Relaxed structures from a DFT study of Au on C's site in SiC (P63mc)

They can include metastable forms and reference structures, such as a clean host or a free molecule. Learned potentials proposed many of the starting structures, and made any amorphous part.

A periodic cell (AuC47Si48, charge -1), relaxed in r2SCAN:
96
Lattice="0 0 10.0772 9.2335 5.3309 0 0 10.6619 0" pbc="T T T"
Si 4.633 2.679 0.006
Si 0.002 5.32 0
Si 3.101 5.338 0.006
Si 6.165 5.334 0.005
Si 1.539 7.982 0.008
Si 4.609 8.007 0.007
Si 3.068 10.667 -0.001
Si 6.143 10.667 0.008
Si 7.7 13.312 0.006
C 1.611 2.707 1.771
C 7.644 8.021 1.801
C 9.23 15.927 1.794
C -0.001 5.318 1.891
C 3.093 5.345 1.888
C 6.168 5.336 1.894
C 1.539 7.989 1.894
C 4.611 8.003 1.889
C 3.066 10.665 1.891
C 6.151 10.661 1.893
C 4.636 13.331 1.888
C 7.696 13.312 1.887
Si 0.016 1.778 2.148
Si 3.08 1.793 2.505
Si 1.556 4.439 2.507
Si 4.625 4.446 2.52
Si 3.079 7.116 2.525
Si 6.157 7.118 2.516
Si 7.688 9.749 2.513
Si 1.514 9.776 2.511
Si 4.606 9.776 2.522
Si 6.16 12.431 2.524
Si 9.232 12.427 2.522
Si 7.703 15.093 2.515
Au 0.091 1.819 4.368
C 4.62 4.446 4.41
C 1.594 4.557 4.396
C 3.069 7.144 4.413
C 6.06 7.104 4.413
C 7.681 9.742 4.418
C 1.502 9.778 4.416
C 4.595 9.777 4.416
C 3.179 12.435 4.396
C 6.167 12.404 4.413
C 9.225 12.421 4.416
C 7.629 15.003 4.41
Si 0.006 5.306 5.032
Si 6.146 5.324 5.032
Si 3.105 5.373 5.04
Si 1.523 7.979 5.04
Si 4.567 8.018 5.042
Si 3.054 10.68 5.031
Si 6.131 10.656 5.042
Si 4.653 13.33 5.039
Si 7.679 13.264 5.04
Si 1.874 2.878 5.182
Si 7.465 8.022 5.172
Si 9.122 15.765 5.163
C 0.001 5.32 6.919
C 6.153 5.327 6.922
C 3.094 5.353 6.926
C 1.535 7.984 6.925
C 4.603 8.009 6.93
C 3.067 10.667 6.918
C 6.142 10.662 6.927
C 4.64 13.329 6.925
C 7.695 13.304 6.928
C 1.593 2.699 7.032
C 7.644 8.009 7.01
C 9.218 15.938 7.004
Si 1.536 0.894 7.552
Si 0.006 3.551 7.556
Si 3.125 3.581 7.571
Si 1.547 6.209 7.559
Si 4.622 6.234 7.562
Si 7.683 6.21 7.569
Si -0.001 8.836 7.586
Si 3.063 8.888 7.56
Si 6.117 8.907 7.59
Si 7.69 11.532 7.561
Si 4.611 11.56 7.558
Si 6.169 14.209 7.562
C 0.003 3.558 9.437
C 3.141 3.59 9.441
C 7.691 6.214 9.444
C 0.004 8.837 9.447
C 1.543 11.549 9.434
C 1.549 6.207 9.456
C 4.633 6.236 9.456
C 3.068 8.887 9.454
C 6.122 8.909 9.451
C 7.691 11.537 9.454
C 4.61 11.562 9.456
C 6.177 14.218 9.456
Si 1.583 2.689 10.01
Si 7.674 8.008 10.031
Si 0.001 10.631 10.028

A periodic cell (AuC47Si48, charge -1, atomic moments summing to 1.1 μB), relaxed in r2SCAN:
96
Lattice="0 0 10.0772 9.2335 5.3309 0 0 10.6619 0" pbc="T T T"
Si 4.63 2.676 0.009
Si 0.001 5.319 0.002
Si 3.095 5.335 0.009
Si 6.167 5.336 0.004
Si 1.538 7.979 0.009
Si 4.606 8.007 0.009
Si 3.068 10.668 0.002
Si 6.141 10.668 0.008
Si 7.699 13.312 0.009
C 1.604 2.702 1.788
C 7.633 8.031 1.787
C 0 10.589 1.788
C 4.628 2.671 1.89
C 0 5.317 1.894
C 3.089 5.336 1.89
C 6.169 5.338 1.896
C 1.541 7.983 1.891
C 4.606 8.002 1.891
C 3.067 10.667 1.894
C 6.146 10.669 1.89
C 7.695 13.315 1.892
Si 0.001 1.777 2.125
Si 3.073 1.791 2.514
Si 1.55 4.43 2.514
Si 4.626 4.447 2.522
Si 0 7.096 2.523
Si 3.078 7.107 2.524
Si 6.159 7.124 2.515
Si 1.523 9.766 2.515
Si 4.607 9.778 2.523
Si 7.68 9.762 2.515
Si 6.155 12.439 2.524
Si 7.711 15.098 2.515
Au 0.004 1.779 4.335
C 4.63 4.449 4.416
C 1.583 4.501 4.413
C 0.001 7.09 4.417
C 3.079 7.109 4.412
C 6.083 7.119 4.414
C 1.571 9.7 4.414
C 4.602 9.781 4.417
C 7.646 9.836 4.414
C 3.153 12.445 4.412
C 6.158 12.438 4.412
C 7.669 15.036 4.414
Si -0.001 5.314 5.033
Si 6.172 5.34 5.032
Si 3.112 5.359 5.039
Si 1.548 7.95 5.04
Si 4.577 8.012 5.039
Si 3.064 10.668 5.033
Si 6.12 10.691 5.04
Si 4.659 13.341 5.04
Si 7.689 13.284 5.039
Si 1.778 2.801 5.162
Si 7.461 8.135 5.163
Si 0.005 10.391 5.163
C 0 5.323 6.92
C 3.095 5.34 6.926
C 6.161 5.333 6.921
C 1.542 7.974 6.928
C 4.602 8.006 6.928
C 3.072 10.664 6.921
C 6.139 10.674 6.928
C 4.635 13.336 6.926
C 7.696 13.309 6.928
C 1.589 2.693 7.007
C 7.643 8.025 7.011
C 0 10.602 7.01
Si 0.001 3.555 7.556
Si 3.122 3.578 7.584
Si 1.548 6.204 7.561
Si 4.625 6.232 7.561
Si 7.695 6.218 7.556
Si 0.003 8.834 7.586
Si 3.065 8.884 7.562
Si 6.114 8.911 7.586
Si 1.541 11.549 7.556
Si 7.689 11.538 7.562
Si 4.609 11.563 7.561
Si 6.172 14.215 7.561
C 0.002 3.559 9.437
C 3.126 3.581 9.447
C 7.692 6.217 9.436
C 0.004 8.831 9.447
C 6.111 8.914 9.447
C 1.545 11.548 9.436
C 1.548 6.204 9.456
C 4.628 6.232 9.457
C 3.065 8.887 9.457
C 7.691 11.537 9.457
C 4.609 11.563 9.456
C 6.173 14.218 9.457
Si 1.57 2.682 10.023
Si 7.666 8.013 10.023
Si 0.001 10.627 10.023

A periodic cell (AuC47Si48, charge +1), relaxed in r2SCAN:
96
Lattice="0 0 10.0772 9.2335 5.3309 0 0 10.6619 0" pbc="T T T"
Si 6.154 5.33 0.007
Si 1.534 7.979 0.012
Si 4.599 8.001 0.01
Si 3.068 10.662 0.001
Si 6.138 10.667 0.012
Si 9.229 10.654 0.001
Si 7.689 13.31 0.011
C 1.638 2.723 1.756
C 7.64 8.027 1.801
C -0.001 10.599 1.802
C 3.088 5.339 1.885
C 6.161 5.334 1.9
C 1.536 7.988 1.897
C 4.607 8.002 1.894
C 9.23 10.65 1.896
C 3.065 10.665 1.895
C 6.147 10.664 1.897
C 4.629 13.332 1.884
C 7.694 13.316 1.895
Si 0.05 1.807 2.026
Si 3.083 1.79 2.49
Si 1.553 4.441 2.491
Si 4.618 4.443 2.514
Si 3.075 7.11 2.514
Si 6.151 7.117 2.503
Si 1.523 9.769 2.511
Si 4.605 9.776 2.519
Si 7.683 9.761 2.511
Si 6.155 12.435 2.514
Si 9.23 12.428 2.52
Si 7.7 15.096 2.504
Au 9.164 7.068 4.252
C 4.617 4.443 4.411
C 1.546 4.46 4.403
C 3.066 7.11 4.407
C 6.114 7.104 4.417
C 1.528 9.755 4.422
C 4.596 9.773 4.417
C 7.673 9.773 4.421
C 3.096 12.436 4.402
C 6.15 12.427 4.407
C 9.222 12.421 4.417
C 7.671 15.07 4.417
Si 6.147 5.325 5.049
Si 3.096 5.35 5.038
Si 1.53 7.957 5.048
Si 4.57 8.006 5.046
Si 3.064 10.66 5.045
Si 6.117 10.675 5.048
Si 9.225 10.651 5.046
Si 4.641 13.333 5.038
Si 7.679 13.282 5.046
Si 1.74 2.782 5.137
Si 7.429 8.119 5.235
Si 9.207 15.703 5.235
C 3.078 5.335 6.916
C 6.148 5.326 6.928
C 1.529 7.977 6.93
C 4.595 7.998 6.929
C 3.067 10.656 6.924
C 6.134 10.663 6.929
C 9.223 10.655 6.924
C 4.621 13.325 6.916
C 7.685 13.307 6.929
C 1.551 2.672 6.958
C 7.637 8.016 7.037
C 9.222 15.932 7.037
Si 3.116 3.576 7.563
Si 1.536 6.205 7.565
Si 4.612 6.224 7.566
Si 7.672 6.206 7.585
Si 3.058 8.878 7.569
Si 6.094 8.911 7.608
Si 9.223 8.896 7.568
Si 1.543 11.535 7.568
Si 7.679 11.536 7.569
Si 4.603 11.555 7.564
Si 9.225 14.149 7.608
Si 6.157 14.209 7.566
C -0.001 3.557 9.439
C 3.118 3.577 9.417
C 1.541 11.548 9.438
C 1.54 6.207 9.456
C 4.62 6.228 9.457
C 7.684 6.213 9.453
C 3.061 8.883 9.46
C 6.108 8.908 9.459
C 7.684 11.537 9.46
C 4.606 11.557 9.456
C 6.164 14.214 9.457
C 9.23 14.163 9.46
Si 1.579 2.689 9.997
Si 7.659 8.011 10.021
Si 9.228 15.955 10.022
Si 4.623 2.67 10.074
Si 3.086 5.334 10.074

A periodic cell (AuC47Si48, charge +1, atomic moments summing to 1 μB), relaxed in r2SCAN:
96
Lattice="0 0 10.0772 9.2335 5.3309 0 0 10.6619 0" pbc="T T T"
Si 0.002 5.326 0.001
Si 3.093 5.341 0.006
Si 6.16 5.332 0.002
Si 1.541 7.982 0.006
Si 4.607 8.003 0.003
Si 3.074 10.664 0
Si 6.146 10.668 0.004
Si 4.633 13.334 0.006
Si 7.695 13.312 0.004
C 1.587 2.693 1.808
C 7.649 8.018 1.814
C 9.229 15.94 1.814
C 0.001 5.321 1.894
C 3.089 5.341 1.888
C 6.162 5.333 1.894
C 1.537 7.99 1.891
C 4.609 8.002 1.886
C 3.069 10.666 1.894
C 6.15 10.66 1.889
C 4.63 13.331 1.889
C 7.695 13.314 1.887
Si 9.231 7.107 2.128
Si 3.087 1.787 2.502
Si 1.554 4.449 2.504
Si 4.62 4.444 2.517
Si 3.077 7.114 2.516
Si 6.145 7.112 2.505
Si 1.529 9.767 2.503
Si 4.609 9.775 2.518
Si 7.687 9.768 2.503
Si 6.157 12.431 2.516
Si 9.231 12.431 2.518
Si 7.692 15.088 2.506
Au 0.065 1.783 4.374
C 4.62 4.447 4.412
C 1.583 4.528 4.404
C 3.075 7.134 4.407
C 6.09 7.105 4.409
C 1.529 9.761 4.411
C 4.601 9.777 4.414
C 7.682 9.775 4.411
C 3.147 12.441 4.404
C 6.161 12.414 4.407
C 9.228 12.427 4.415
C 7.643 15.026 4.409
Si 0.006 5.326 5.042
Si 6.147 5.323 5.043
Si 3.112 5.379 5.041
Si 1.535 7.965 5.043
Si 4.569 8.015 5.042
Si 3.07 10.67 5.042
Si 6.124 10.673 5.043
Si 4.663 13.335 5.041
Si 7.677 13.267 5.042
Si 1.859 2.873 5.182
Si 7.438 8.096 5.161
Si 9.17 15.692 5.17
C 0.002 5.327 6.922
C 3.093 5.344 6.926
C 6.155 5.329 6.923
C 1.539 7.985 6.926
C 4.606 8.005 6.926
C 3.075 10.664 6.922
C 6.146 10.664 6.925
C 4.633 13.332 6.925
C 7.695 13.31 6.927
C 1.585 2.694 7.005
C 7.663 8.008 6.984
C 9.227 15.95 6.994
Si 0.007 3.566 7.56
Si 3.13 3.584 7.592
Si 1.548 6.211 7.564
Si 4.623 6.231 7.565
Si 7.68 6.208 7.566
Si 0.001 8.832 7.591
Si 3.068 8.886 7.564
Si 6.116 8.908 7.587
Si 1.551 11.548 7.557
Si 7.691 11.538 7.565
Si 4.614 11.56 7.563
Si 6.169 14.212 7.565
C 0.002 3.556 9.44
C 7.694 6.217 9.443
C 6.126 8.904 9.449
C 1.541 11.549 9.439
C 3.122 3.578 9.456
C 1.546 6.209 9.456
C 4.628 6.23 9.456
C 0.002 8.844 9.453
C 3.069 8.887 9.455
C 7.693 11.539 9.456
C 4.612 11.558 9.456
C 6.171 14.217 9.456
Si 1.573 2.684 10.016
Si 7.668 8.011 10.021
Si 0 10.627 10.021

A periodic cell (AuC47Si48, charge +3), relaxed in r2SCAN:
96
Lattice="0 0 10.0772 9.2335 5.3309 0 0 10.6619 0" pbc="T T T"
Si 0.002 5.334 0.001
Si 3.087 5.341 0.006
Si 6.154 5.328 0.002
Si 1.546 7.983 0.006
Si 4.605 7.997 0.006
Si 3.083 10.659 0.002
Si 6.149 10.672 0.006
Si 4.632 13.328 0.006
Si 7.691 13.314 0.006
C 1.569 2.681 1.847
C 7.669 8.011 1.848
C 0.002 10.628 1.848
C 0.001 5.326 1.896
C 3.085 5.333 1.89
C 6.161 5.332 1.897
C 1.539 7.989 1.89
C 4.613 8 1.891
C 3.076 10.663 1.897
C 6.151 10.663 1.889
C 4.625 13.331 1.89
C 7.697 13.319 1.891
Si 0.002 1.775 2.106
Si 4.619 4.443 2.516
Si 1.548 4.457 2.5
Si 0 7.104 2.517
Si 3.078 7.107 2.51
Si 6.137 7.106 2.5
Si 1.549 9.756 2.499
Si 4.615 9.773 2.516
Si 7.686 9.788 2.499
Si 3.098 12.437 2.5
Si 6.157 12.436 2.51
Si 7.686 15.087 2.5
Au -0.001 1.779 4.418
C 4.627 4.448 4.414
C 1.56 4.478 4.407
C 0 7.098 4.415
C 3.079 7.111 4.405
C 6.113 7.107 4.409
C 1.565 9.735 4.407
C 4.609 9.777 4.415
C 7.675 9.811 4.408
C 3.121 12.437 4.408
C 6.157 12.434 4.405
C 7.676 15.065 4.41
Si 3.119 5.365 5.05
Si 4.563 8.014 5.049
Si 7.684 13.27 5.05
Si 0.002 5.34 5.056
Si 6.151 5.325 5.059
Si 1.549 7.94 5.052
Si 3.087 10.657 5.056
Si 6.112 10.698 5.051
Si 4.667 13.345 5.051
Si 1.869 2.854 5.178
Si 7.356 8.193 5.183
Si 0.004 10.277 5.179
C 0.001 5.332 6.928
C 3.088 5.337 6.929
C 6.155 5.329 6.929
C 1.541 7.985 6.931
C 4.607 8 6.929
C 3.081 10.66 6.928
C 6.148 10.667 6.93
C 4.629 13.331 6.93
C 7.695 13.315 6.929
C 1.56 2.676 6.969
C 7.676 8.007 6.971
C 0.002 10.638 6.97
Si 0.002 3.579 7.565
Si 3.131 3.583 7.595
Si 1.546 6.212 7.572
Si 4.622 6.227 7.572
Si 7.674 6.205 7.565
Si 0.002 8.827 7.596
Si 3.071 8.884 7.573
Si 6.107 8.913 7.596
Si 1.563 11.537 7.565
Si 7.691 11.543 7.572
Si 4.616 11.558 7.572
Si 6.167 14.213 7.572
C 0.003 3.556 9.445
C 7.696 6.218 9.445
C 1.544 11.55 9.445
C 3.104 3.567 9.461
C 1.545 6.212 9.458
C 4.624 6.225 9.46
C 0.003 8.858 9.461
C 3.073 8.886 9.46
C 6.135 8.897 9.461
C 7.694 11.543 9.459
C 4.615 11.556 9.459
C 6.166 14.216 9.46
Si 1.565 2.679 10.016
Si 7.673 8.009 10.016
Si 0.002 10.634 10.016

A periodic cell (AuC47Si48, charge -3), relaxed in r2SCAN:
96
Lattice="0 0 10.0772 9.2335 5.3309 0 0 10.6619 0" pbc="T T T"
Si 4.626 2.68 0.001
Si 3.095 5.332 0.001
Si 1.535 7.976 0.002
Si 4.604 8.01 0.002
Si 6.135 10.667 0.001
Si 7.701 13.309 0.002
C 1.588 2.693 1.792
C 7.641 8.022 1.787
C 9.231 15.936 1.792
C 4.627 2.671 1.881
C 3.088 5.335 1.881
C 6.171 5.338 1.884
C 1.542 7.98 1.882
C 4.603 8 1.881
C 9.23 10.646 1.882
C 3.063 10.667 1.883
C 6.142 10.672 1.881
C 7.693 13.313 1.882
Si 9.232 7.111 2.243
Si 3.066 1.789 2.513
Si 1.543 4.424 2.514
Si 4.626 4.448 2.517
Si 3.079 7.105 2.529
Si 6.159 7.125 2.514
Si 1.519 9.766 2.519
Si 4.604 9.778 2.52
Si 7.678 9.758 2.518
Si 6.155 12.442 2.53
Si 9.232 12.424 2.52
Si 7.713 15.1 2.515
Au 0.021 1.79 4.426
C 1.598 4.535 4.396
C 4.641 4.455 4.406
C 0.002 7.082 4.409
C 3.087 7.1 4.411
C 6.055 7.128 4.399
C 1.592 9.649 4.403
C 4.596 9.786 4.408
C 7.611 9.877 4.401
C 3.197 12.439 4.395
C 6.159 12.451 4.412
C 7.665 15.012 4.401
Si 4.658 2.69 5.031
Si 3.117 5.349 5.03
Si 6.191 5.351 5.011
Si 1.552 7.931 5.029
Si 4.578 8.017 5.026
Si 9.226 10.628 5.012
Si 3.05 10.67 5.013
Si 6.109 10.703 5.028
Si 7.695 13.284 5.026
Si 1.826 2.822 5.137
Si 7.458 8.15 5.121
Si 0.023 10.382 5.125
C 3.096 5.345 6.919
C 6.165 5.336 6.907
C 1.54 7.968 6.921
C 4.599 8.008 6.92
C 9.232 10.647 6.909
C 3.067 10.666 6.91
C 6.133 10.676 6.921
C 4.639 13.336 6.92
C 7.697 13.305 6.921
C 1.587 2.692 7.01
C 7.637 8.028 7.003
C 0.002 10.595 7.005
Si 1.528 0.893 7.537
Si 1.547 6.201 7.549
Si 4.625 6.233 7.547
Si 7.707 6.224 7.531
Si 3.06 8.883 7.548
Si 9.232 8.87 7.535
Si 7.685 11.534 7.547
Si 4.607 11.566 7.549
Si 6.173 14.215 7.547
Si 3.114 3.574 7.554
Si 0.004 8.841 7.565
Si 6.121 8.908 7.564
C 0 3.555 9.427
C 3.128 3.583 9.436
C 1.546 6.2 9.447
C 4.63 6.234 9.446
C 7.693 6.217 9.424
C 0.003 8.829 9.442
C 3.061 8.887 9.445
C 6.109 8.914 9.44
C 1.541 11.549 9.428
C 7.688 11.534 9.444
C 4.604 11.565 9.446
C 6.175 14.219 9.446
Si 1.566 2.68 10.025
Si 7.668 8.008 10.025
Si 9.232 15.963 10.028
Si -0.001 5.312 10.072
Si 6.171 5.339 10.073
Si 3.062 10.67 10.073

A periodic cell (AuC47Si48, charge -2, atomic moments summing to 0.6 μB), relaxed in r2SCAN:
96
Lattice="0 0 10.0772 9.2335 5.3309 0 0 10.6619 0" pbc="T T T"
Si 4.627 2.679 0.003
Si 3.095 5.334 0.003
Si 6.169 5.338 0.001
Si 1.534 7.98 0.006
Si 4.606 8.008 0.005
Si 6.139 10.667 0.006
Si 7.699 13.313 0.005
C 1.6 2.7 1.78
C 7.642 8.024 1.794
C 9.232 15.932 1.796
C 3.089 5.34 1.883
C 6.167 5.338 1.891
C 1.539 7.984 1.888
C 4.605 8.001 1.886
C 9.23 10.648 1.888
C 3.064 10.666 1.888
C 6.145 10.668 1.888
C 4.631 13.332 1.884
C 7.693 13.315 1.886
Si 0.007 1.781 2.193
Si 3.073 1.792 2.511
Si 1.549 4.43 2.511
Si 4.623 4.446 2.519
Si 3.076 7.109 2.528
Si 6.158 7.123 2.516
Si 1.517 9.77 2.517
Si 4.605 9.777 2.522
Si 7.681 9.755 2.518
Si 6.156 12.437 2.528
Si 9.23 12.427 2.522
Si 7.708 15.099 2.517
Au 0.057 1.813 4.396
C 1.592 4.544 4.397
C 4.631 4.451 4.409
C 3.074 7.118 4.413
C 6.051 7.117 4.407
C 1.55 9.706 4.412
C 4.596 9.779 4.413
C 7.639 9.818 4.412
C 3.191 12.433 4.397
C 6.161 12.432 4.413
C 9.228 12.418 4.413
C 7.649 15.011 4.407
Si 6.169 5.339 5.023
Si 3.109 5.358 5.036
Si 1.538 7.953 5.035
Si 4.568 8.014 5.035
Si 9.23 10.634 5.023
Si 3.054 10.672 5.023
Si 6.118 10.684 5.035
Si 4.654 13.342 5.036
Si 7.685 13.276 5.034
Si 7.454 8.09 5.146
Si 9.196 15.743 5.143
Si 1.852 2.846 5.158
C 3.093 5.348 6.924
C 6.157 5.331 6.916
C 1.536 7.976 6.924
C 4.599 8.008 6.926
C 3.068 10.665 6.915
C 6.136 10.669 6.925
C 9.231 10.651 6.915
C 4.638 13.331 6.923
C 7.695 13.306 6.926
C 1.588 2.693 7.019
C 7.638 8.021 7.007
C 9.227 15.931 7.004
Si 1.532 0.892 7.545
Si 0.001 3.546 7.544
Si 7.694 6.218 7.547
Si 3.117 3.577 7.56
Si 1.547 6.206 7.555
Si 4.621 6.233 7.556
Si 0 8.839 7.578
Si 3.06 8.884 7.556
Si 6.117 8.907 7.579
Si 7.685 11.535 7.556
Si 4.608 11.563 7.556
Si 6.17 14.212 7.556
C 0.001 3.558 9.431
C 3.133 3.585 9.436
C 7.692 6.217 9.432
C 0.002 8.835 9.445
C 6.114 8.912 9.447
C 1.542 11.548 9.431
C 1.545 6.205 9.452
C 4.63 6.233 9.453
C 3.064 8.886 9.452
C 7.689 11.538 9.452
C 4.606 11.562 9.453
C 6.174 14.22 9.453
Si 1.573 2.684 10.017
Si 7.671 8.01 10.029
Si -0.001 10.634 10.03
Si 9.232 10.647 10.076
Si 3.064 10.668 10.076

A periodic cell (AuC47Si48, atomic moments summing to 0.5 μB), relaxed in r2SCAN:
96
Lattice="0 0 10.0772 9.2335 5.3309 0 0 10.6619 0" pbc="T T T"
Si 4.633 2.676 0.003
Si 0.003 5.323 0.002
Si 3.096 5.338 0.003
Si 6.164 5.335 0.007
Si 1.539 7.983 0.011
Si 4.607 8.006 0.009
Si 3.073 10.667 0.001
Si 6.145 10.667 0.011
Si 7.699 13.312 0.009
C 1.627 2.716 1.764
C 7.644 8.028 1.797
C 0.003 10.597 1.794
C 0.003 5.32 1.895
C 3.095 5.345 1.887
C 6.168 5.337 1.899
C 1.542 7.991 1.896
C 4.614 8.003 1.892
C 3.07 10.668 1.895
C 6.153 10.664 1.896
C 4.638 13.333 1.888
C 7.699 13.317 1.892
Si 0.033 1.792 2.082
Si 3.086 1.795 2.5
Si 1.56 4.441 2.5
Si 4.625 4.447 2.519
Si 0.001 7.099 2.521
Si 3.081 7.116 2.519
Si 6.16 7.119 2.512
Si 1.522 9.775 2.51
Si 4.61 9.777 2.521
Si 7.69 9.756 2.512
Si 6.163 12.434 2.519
Si 7.706 15.099 2.512
Au 0.012 1.777 4.296
C 4.621 4.446 4.413
C 1.579 4.51 4.403
C 3.069 7.131 4.41
C 6.083 7.105 4.417
C 1.518 9.77 4.419
C 4.598 9.778 4.417
C 7.683 9.758 4.42
C 3.144 12.443 4.404
C 6.163 12.414 4.41
C 9.227 12.421 4.417
C 7.649 15.031 4.416
Si 0.005 5.314 5.04
Si 6.15 5.326 5.041
Si 3.105 5.369 5.038
Si 1.528 7.972 5.044
Si 4.57 8.014 5.044
Si 3.063 10.674 5.039
Si 6.128 10.665 5.044
Si 4.657 13.332 5.038
Si 7.682 13.273 5.044
Si 1.8 2.826 5.157
Si 7.451 8.068 5.199
Si 9.165 15.736 5.196
C 0 5.324 6.923
C 3.091 5.345 6.921
C 6.155 5.329 6.926
C 1.536 7.983 6.927
C 4.601 8.005 6.93
C 3.072 10.664 6.922
C 6.143 10.664 6.928
C 4.635 13.33 6.921
C 7.694 13.307 6.929
C 1.584 2.692 6.995
C 7.646 8.015 7.02
C 9.225 15.938 7.019
Si 0.004 3.56 7.561
Si 3.128 3.582 7.575
Si 1.546 6.209 7.562
Si 4.622 6.23 7.565
Si 7.683 6.21 7.576
Si 3.064 8.886 7.565
Si 6.11 8.909 7.597
Si 1.546 11.549 7.559
Si 7.689 11.536 7.565
Si 4.612 11.56 7.562
Si 6.168 14.212 7.565
Si 9.232 14.161 7.596
C 0.006 3.559 9.437
C 3.134 3.585 9.433
C 7.691 6.216 9.447
C 1.547 11.551 9.435
C 1.548 6.209 9.456
C 4.63 6.233 9.458
C 0.004 8.835 9.451
C 3.067 8.888 9.458
C 6.117 8.91 9.453
C 7.693 11.538 9.458
C 4.614 11.561 9.456
C 6.175 14.218 9.458
Si 1.584 2.691 10.006
Si 7.67 8.012 10.024
Si 0.002 10.629 10.023

A periodic cell (AuC47Si48, atomic moments summing to 1.6 μB), relaxed in r2SCAN:
96
Lattice="0 0 10.0772 9.2335 5.3309 0 0 10.6619 0" pbc="T T T"
Si 4.63 2.673 0.006
Si 0.001 5.322 0.001
Si 3.092 5.337 0.005
Si 6.164 5.335 0.001
Si 1.539 7.98 0.005
Si 4.605 8.004 0.006
Si 3.071 10.665 0.001
Si 6.142 10.669 0.005
Si 7.696 13.312 0.006
C 1.58 2.689 1.814
C 7.652 8.02 1.813
C 0 10.612 1.813
C 4.627 2.671 1.887
C 0 5.32 1.893
C 3.088 5.336 1.887
C 6.165 5.336 1.894
C 1.539 7.984 1.887
C 4.607 8.001 1.888
C 3.069 10.666 1.893
C 6.146 10.666 1.887
C 7.694 13.315 1.888
Si 9.231 7.106 2.195
Si 3.083 1.786 2.51
Si 1.55 4.441 2.51
Si 4.623 4.445 2.52
Si -0.001 7.098 2.521
Si 3.077 7.107 2.522
Si 6.149 7.118 2.511
Si 1.533 9.761 2.511
Si 4.608 9.777 2.521
Si 7.681 9.773 2.511
Si 6.155 12.437 2.522
Si 7.7 15.092 2.511
Au 0.006 1.78 4.417
C 4.63 4.449 4.414
C 1.586 4.512 4.407
C 0.002 7.093 4.414
C 3.08 7.109 4.409
C 6.074 7.117 4.409
C 1.579 9.693 4.408
C 4.605 9.781 4.414
C 7.644 9.846 4.408
C 3.163 12.443 4.407
C 6.158 12.438 4.409
C 7.663 15.028 4.409
Si 0 5.322 5.034
Si 6.167 5.336 5.035
Si 3.117 5.365 5.038
Si 1.552 7.944 5.039
Si 4.569 8.012 5.038
Si 3.072 10.665 5.034
Si 6.118 10.698 5.039
Si 4.666 13.343 5.038
Si 7.685 13.276 5.038
Si 1.816 2.823 5.147
Si 7.425 8.157 5.147
Si 0.007 10.347 5.147
C 0.001 5.326 6.92
C 3.094 5.34 6.926
C 6.16 5.332 6.92
C 1.54 7.978 6.926
C 4.602 8.005 6.927
C 3.074 10.664 6.919
C 6.141 10.671 6.927
C 4.633 13.335 6.926
C 7.696 13.309 6.927
C 1.584 2.691 6.993
C 7.652 8.022 6.995
C 0.002 10.61 6.995
Si 0.003 3.56 7.552
Si 3.122 3.579 7.586
Si 1.547 6.207 7.561
Si 4.625 6.231 7.56
Si 7.691 6.216 7.551
Si 0.002 8.835 7.586
Si 3.066 8.885 7.561
Si 6.115 8.91 7.586
Si 1.546 11.548 7.553
Si 7.69 11.538 7.561
Si 4.611 11.562 7.561
Si 6.17 14.215 7.561
C 0.002 3.555 9.438
C 7.696 6.219 9.437
C 1.542 11.55 9.438
C 3.117 3.576 9.454
C 1.545 6.206 9.454
C 4.627 6.229 9.455
C 0.002 8.842 9.453
C 3.067 8.887 9.455
C 6.12 8.907 9.453
C 7.691 11.538 9.455
C 4.609 11.561 9.454
C 6.17 14.218 9.455
Si 1.567 2.681 10.024
Si 7.667 8.013 10.025
Si 0.001 10.629 10.025

A periodic cell (AuC47Si48, charge +2, atomic moments summing to 0.5 μB), relaxed in r2SCAN:
96
Lattice="0 0 10.0772 9.2335 5.3309 0 0 10.6619 0" pbc="T T T"
Si 3.087 5.337 0
Si 6.155 5.328 -0.001
Si 1.54 7.979 0.003
Si 4.602 7.998 0.003
Si 6.143 10.668 0.002
Si 4.629 13.329 0
Si 7.69 13.31 0.003
C 1.598 2.698 1.801
C 7.645 8.022 1.81
C 9.232 15.934 1.812
C -0.001 5.319 1.892
C 3.087 5.334 1.886
C 6.161 5.332 1.894
C 1.537 7.985 1.888
C 4.609 7.999 1.888
C 3.069 10.663 1.892
C 6.146 10.663 1.887
C 4.625 13.329 1.885
C 7.695 13.316 1.889
Si 0.01 1.782 2.028
Si 1.55 4.446 2.494
Si 4.62 4.442 2.512
Si 3.076 7.107 2.507
Si 6.144 7.111 2.498
Si 1.536 9.758 2.498
Si 4.609 9.774 2.513
Si 7.681 9.775 2.497
Si 3.088 12.443 2.494
Si 6.155 12.435 2.507
Si 9.231 12.429 2.513
Si 7.693 15.089 2.498
Au 9.213 7.093 4.298
C 4.623 4.444 4.41
C 1.553 4.462 4.405
C 3.074 7.109 4.402
C 6.122 7.107 4.41
C 1.549 9.745 4.408
C 4.604 9.775 4.411
C 7.677 9.792 4.407
C 3.103 12.437 4.405
C 6.155 12.431 4.402
C 9.23 12.423 4.411
C 7.679 15.071 4.41
Si 6.151 5.326 5.049
Si 3.108 5.355 5.042
Si 1.542 7.948 5.045
Si 4.569 8.01 5.042
Si 3.077 10.658 5.047
Si 6.117 10.686 5.044
Si 9.232 10.659 5.047
Si 4.654 13.338 5.042
Si 7.685 13.276 5.043
Si 1.8 2.814 5.176
Si 7.413 8.152 5.196
Si 9.23 15.665 5.199
C 3.085 5.334 6.921
C 6.153 5.327 6.924
C 1.537 7.979 6.924
C 4.603 7.998 6.923
C 3.075 10.658 6.922
C 6.142 10.664 6.923
C 9.23 10.658 6.922
C 4.625 13.328 6.921
C 7.691 13.31 6.923
C 1.563 2.677 6.979
C 7.659 8.012 6.996
C 9.23 15.949 6.998
Si 3.126 3.579 7.585
Si 1.543 6.206 7.565
Si 4.619 6.225 7.565
Si 7.675 6.205 7.569
Si 3.066 8.88 7.565
Si 6.102 8.911 7.594
Si 9.231 8.902 7.565
Si 1.555 11.535 7.565
Si 7.686 11.538 7.565
Si 4.61 11.556 7.564
Si 6.164 14.21 7.564
Si 9.232 14.152 7.595
C 0.001 3.555 9.44
C 3.113 3.572 9.444
C 7.69 6.214 9.442
C 1.542 11.546 9.44
C 1.543 6.207 9.454
C 4.623 6.225 9.454
C -0.001 8.841 9.452
C 3.067 8.883 9.454
C 6.12 8.902 9.451
C 7.689 11.539 9.454
C 4.61 11.556 9.453
C 6.166 14.214 9.454
Si 1.572 2.682 10.005
Si 7.662 8.011 10.01
Si 9.232 15.954 10.011
Si 3.076 10.659 10.074
Si 9.232 10.659 10.074
